Relaxed structures from a DFT study of interstitial H in amorphous In-Sn-Zn oxide (In:Sn:Zn = 3:1:2)

They can include metastable forms and reference structures, such as a clean host or a free molecule. Learned potentials proposed many of the starting structures, and made any amorphous part.

A periodic cell (In30O85Sn10Zn20), relaxed in r2SCAN:
145
Lattice="12.2943 0 0 0 12.2943 0 0 0 12.2943" pbc="T T T"
O 6.921 10.867 0.14
O 10.796 1.29 0.198
In 10.93 5.17 0.32
O 0.785 4.998 0.683
In 4.977 6.466 0.715
O 9.051 8.416 0.709
In 3.546 0.155 0.828
In 11.253 8.442 0.874
In 5.46 9.559 0.916
O 3.431 10.146 0.87
Zn 8.821 10.375 0.855
O 7.969 1.86 0.963
O 3.442 2.605 0.989
O 5.642 4.516 0.953
O 10.861 10.489 1.12
Zn 1.628 3.299 1.193
In 7.742 3.976 1.206
Zn 1.65 6.7 1.228
O 10.051 3.788 1.661
Zn 7.086 0.321 1.794
O 5.198 0.84 1.873
O 6.146 7.872 1.89
O 10.868 6.602 2.026
O 3.43 6.891 1.96
O 0.774 8.379 2.031
Zn 8.109 7.608 2.135
In 10.823 1.951 2.217
O 8.1 5.694 2.454
In 4.782 3.034 2.563
O 8.636 11.4 2.583
O 11.976 0.345 2.718
In 2.233 9.803 2.687
O 0.662 2.789 2.788
O 2.72 11.905 2.779
O 5.477 10.433 2.982
O 6.719 3.551 3.127
Zn 9.842 5.121 3.088
In 11.05 10.872 3.136
O 1.434 6.009 3.391
In 1.401 0.949 3.726
In 12.002 7.133 3.715
O 3.854 4.54 3.825
In 4.668 12.24 3.806
O 6.724 0.638 3.955
O 9.622 1.715 3.96
Zn 0.805 4.286 4.006
Sn 3.284 6.563 3.972
O 3.481 1.852 4.109
O 7.787 7.804 4.129
O 3.308 8.696 4.068
O 10.743 8.928 4.135
O 0.701 10.476 4.097
In 5.855 8.787 4.164
In 7.084 5.682 4.35
O 11.281 5.107 4.382
Sn 8.273 11.845 4.518
O 5.279 6.736 4.559
In 7.581 2.498 4.696
O 8.636 4.355 4.968
O 10.223 11.519 5.018
O 7.511 10.282 5.439
Sn 3.726 3.405 5.506
O 0.364 1.102 5.568
O 5.706 2.876 5.615
In 9.073 8.67 5.554
O 3.758 11.524 5.598
Sn 10.606 1.147 5.688
O 1.742 4.078 5.704
O 0.284 7.522 5.718
Sn 0.024 9.473 5.667
Zn 3.262 9.503 5.858
O 2.938 6.746 6.008
O 8.39 1.033 6.102
Sn 10.268 4.833 6.102
O 9.645 6.734 6.297
O 5.108 8.983 6.276
O 10.863 2.967 6.522
Zn 0.841 2.695 6.685
O 6.811 5.749 6.7
In 4.868 6.747 6.835
O 1.628 10.099 6.77
O 10.726 9.359 6.881
O 2.987 2.163 7.004
Zn 1.401 5.995 6.986
O 4.333 4.56 7.149
Sn 3.324 0.255 7.194
Zn 6.234 3.909 7.167
O 7.785 8.37 7.294
O 11.809 5.351 7.418
In 6.571 10.036 7.409
O 10.461 0.452 7.614
Zn 11.275 7.357 7.732
Sn 8.318 6.556 7.928
O 9.165 4.595 8.036
Zn 10.16 10.732 8.103
O 4.959 12.254 8.249
In 8.459 1.071 8.263
O 6.949 2.621 8.386
O 8.274 11.112 8.397
O 0.464 2.527 8.543
Zn 3.112 3.877 8.492
Zn 12.111 0.617 8.595
O 0.593 7.974 8.666
O 2.043 12.24 8.725
In 11.073 3.78 8.764
O 4.757 7.37 8.79
In 1.165 9.972 8.811
O 2.096 5.432 8.953
O 9.857 7.182 9.078
O 11.698 10.936 9.24
O 5.922 10.075 9.451
In 5.56 1.496 9.671
O 7.335 6.111 9.673
O 9.422 2.411 9.81
O 3.635 2.561 9.828
Zn 4.266 10.948 9.819
In 7.898 4.041 9.929
Zn 6.157 7.975 9.978
O 2.858 9.617 10.002
O 7.347 0.483 10.19
In 3.291 7.299 10.189
Sn 7.625 10.743 10.415
O 0.091 0.812 10.477
Sn 2.157 1.125 10.502
Zn 0.055 7.808 10.462
O 7.852 8.768 10.508
O 11.615 4.277 10.736
In 1.444 4.964 10.909
O 4.148 0.279 10.974
O 6.324 3.043 10.956
In 8.978 7.133 11.021
O 9.379 11.412 11.304
Zn 11.846 2.438 11.358
O 3.634 5.414 11.413
O 1.635 7.115 11.426
In 8.888 1.234 11.546
O 1.536 2.816 11.496
O 0.215 9.548 11.533
O 11.023 7.036 11.601
O 4.956 8.022 11.595
In 11.57 11.467 11.555
In 4.476 3.581 11.681
O 8.774 5.017 11.78
Zn 2.07 10.004 11.797
O 1.79 12.077 12.04
